Relaxed structures: I4/mmm Gd2BiO2(001) on Fd-3m YIr2(100)

2 cells of Gd2BiO2(001) on 1 of YIr2(100), with [110] along [011]; the film is strained by −3.2% and −3.2% in the plane and +2.5% along its normal. The learned potential PET-MAD placed the film on the substrate, for up to three pairs of terminations. DFT then relaxed up to 6 Å on each side of the interface, with the rest of the substrate held and the rest of the film rigid, and the same atoms of each slab alone.

The interface (4 Bi, 8 Gd, 14 Ir, 8 O and 7 Y atoms), relaxed in r2SCAN+rVV10:
41
Lattice="5.3129 0 0 0 5.3129 0 0 0 40.32" pbc="T T F"
Y 5.312 2.655 7.171
Ir 2.659 1.235 8.018
Ir 2.661 4.071 8.016
Y 5.31 5.31 9.072
Ir 1.326 2.654 9.825
Ir 3.973 2.655 9.842
Y 2.655 0 10.857
Ir 0 1.332 11.749
Ir 0.001 3.974 11.752
Y 2.656 2.656 12.706
Ir 1.328 0 13.645
Ir 3.985 0 13.645
Y 0.011 2.656 14.597
Ir 2.66 1.325 15.522
Ir 2.658 3.989 15.522
Y 0.004 0.001 16.424
Ir 1.347 2.658 17.444
Ir 3.944 2.659 17.41
Y 2.657 0.002 18.388
Ir 5.269 1.264 19.149
Ir 5.273 4.054 19.15
Gd 3.704 2.68 21.56
Gd 0.893 0.024 21.713
O 2.31 1.37 22.744
O 2.31 3.992 22.744
O 4.929 1.373 22.872
O 4.928 3.989 22.873
Gd 3.579 0.025 23.991
Gd 1.004 2.681 23.991
Bi 0.956 0.025 26.284
Bi 3.613 2.682 26.284
Gd 3.607 0.025 28.541
Gd 0.951 2.681 28.541
O 2.282 1.353 29.657
O 4.939 1.352 29.657
O 2.282 4.009 29.657
O 4.938 4.009 29.657
Gd 0.954 0.024 30.83
Gd 3.611 2.681 30.83
Bi 3.607 0.029 33.289
Bi 0.951 2.685 33.289

The strained slab of I4/mmm Gd2BiO2(001) alone (4 Bi, 8 Gd and 8 O atoms), relaxed in r2SCAN+rVV10:
20
Lattice="5.3129 0 0 0 5.3129 0 0 0 25.6" pbc="T T F"
Gd 0.89 0.03 6.986
Gd 3.546 2.687 6.986
O 2.218 1.359 8.089
O 4.874 1.359 8.089
O 2.218 4.015 8.089
O 4.874 4.015 8.089
Gd 3.546 0.031 9.363
Gd 0.889 2.687 9.363
Bi 0.888 0.031 11.495
Bi 3.545 2.687 11.495
Gd 3.539 0.03 13.752
Gd 0.883 2.686 13.752
O 2.214 1.358 14.868
O 4.871 1.357 14.868
O 2.214 4.014 14.868
O 4.87 4.015 14.868
Gd 0.887 0.03 16.041
Gd 3.543 2.686 16.041
Bi 3.54 0.034 18.5
Bi 0.883 2.691 18.5

The interface (4 Bi, 8 Gd, 14 Ir, 8 O and 7 Y atoms), relaxed in r2SCAN+rVV10:
41
Lattice="5.3129 0 0 0 5.3129 0 0 0 38.4" pbc="T T F"
Y 5.312 2.655 6.593
Ir 2.659 1.235 7.44
Ir 2.661 4.071 7.439
Y 5.31 5.31 8.495
Ir 1.326 2.654 9.248
Ir 3.973 2.655 9.265
Y 2.655 0 10.28
Ir 0 1.332 11.171
Ir 0.001 3.974 11.175
Y 2.656 2.656 12.129
Ir 1.328 0 13.068
Ir 3.985 0 13.068
Y 0.005 2.656 14.064
Ir 2.659 1.307 14.948
Ir 2.658 4.005 14.947
Y 0.019 0 15.935
Ir 1.371 2.657 16.828
Ir 3.937 2.658 16.819
Y 2.747 0.001 18.026
Ir 0.04 1.317 18.572
Ir 0.043 3.997 18.572
Bi 3.673 2.66 20.374
Bi 0.981 0.005 20.792
Gd 3.647 0.008 22.892
Gd 0.942 2.664 22.896
O 2.3 1.338 24.046
O 2.3 3.991 24.046
O 4.952 1.337 24.089
O 4.952 3.991 24.088
Gd 0.982 0.008 25.261
Gd 3.613 2.664 25.265
Bi 3.626 0.009 27.462
Bi 0.97 2.666 27.462
Gd 0.971 0.01 29.582
Gd 3.627 2.666 29.582
O 2.301 1.338 30.824
O 4.956 1.338 30.824
O 2.3 3.994 30.824
O 4.957 3.995 30.824
Gd 3.629 0.01 31.862
Gd 0.973 2.666 31.862

The strained slab of I4/mmm Gd2BiO2(001) alone (4 Bi, 8 Gd and 8 O atoms), relaxed in r2SCAN+rVV10:
20
Lattice="5.3129 0 0 0 5.3129 0 0 0 25.6" pbc="T T F"
Bi 0.607 0.011 6.997
Bi 3.992 2.668 6.992
Gd 3.637 0.011 9.511
Gd 0.96 2.667 9.511
O 2.299 1.339 10.693
O 4.955 1.339 10.713
O 2.299 3.995 10.693
O 4.955 3.995 10.713
Gd 0.977 0.011 11.874
Gd 3.62 2.667 11.874
Bi 3.626 0.01 14.112
Bi 0.97 2.666 14.112
Gd 0.971 0.011 16.232
Gd 3.627 2.667 16.232
O 2.301 1.339 17.474
O 4.956 1.339 17.475
O 2.3 3.995 17.475
O 4.957 3.996 17.474
Gd 3.629 0.01 18.513
Gd 0.973 2.667 18.513

The interface (4 Bi, 8 Gd, 14 Ir, 8 O and 7 Y atoms), relaxed in r2SCAN+rVV10:
41
Lattice="5.3129 0 0 0 5.3129 0 0 0 40.32" pbc="T T F"
Ir 2.655 1.269 7.416
Ir 2.657 4.032 7.422
Y 5.311 0.003 8.002
Ir 1.286 2.655 9.13
Ir 4.022 2.657 9.137
Y 2.657 0.002 10.022
Ir 0.001 1.295 10.99
Ir 0.002 4.014 10.992
Y 2.656 2.657 11.929
Ir 1.328 0 12.895
Ir 3.985 0 12.895
Y 0 2.656 13.834
Ir 2.656 1.34 14.761
Ir 2.656 3.974 14.761
Y 5.311 0 15.656
Ir 1.31 2.658 16.688
Ir 4.004 2.658 16.686
Y 2.654 0.003 17.447
Ir 0 1.243 18.608
Ir 5.312 4.076 18.606
Y 2.663 2.66 19.079
Gd 2.683 0.009 21.415
Gd 0.02 2.666 21.393
O 1.363 1.34 22.552
O 3.998 1.34 22.558
O 1.363 3.992 22.553
O 3.998 3.993 22.558
Gd 0.025 0.01 23.751
Gd 2.679 2.666 23.777
Bi 2.681 0.011 26.005
Bi 0.024 2.667 26.005
Gd 0.019 0.01 28.262
Gd 2.675 2.666 28.262
O 1.35 1.338 29.378
O 4.006 1.338 29.378
O 1.35 3.995 29.378
O 4.006 3.994 29.378
Gd 2.679 0.01 30.552
Gd 0.022 2.666 30.552
Bi 0.019 0.014 33.011
Bi 2.675 2.671 33.011

The slab of Fd-3m YIr2(100) alone (14 Ir and 7 Y atoms), relaxed in r2SCAN+rVV10:
21
Lattice="5.3129 0 0 0 5.3129 0 0 0 25.6" pbc="T T F"
Ir 2.655 1.269 6.818
Ir 2.657 4.032 6.824
Y 5.311 0.003 7.404
Ir 1.286 2.655 8.532
Ir 4.022 2.657 8.539
Y 2.657 0.002 9.424
Ir 0.001 1.295 10.392
Ir 0.002 4.014 10.393
Y 2.656 2.657 11.331
Ir 1.328 0 12.297
Ir 3.985 0 12.297
Y 0 2.656 13.236
Ir 2.659 1.337 14.171
Ir 2.659 3.975 14.173
Y 5.311 0 15.083
Ir 1.306 2.655 16.089
Ir 3.957 2.657 16.135
Y 2.65 0 16.854
Ir 0.005 1.248 17.896
Ir 0.005 4.064 17.897
Y 2.55 2.655 18.769
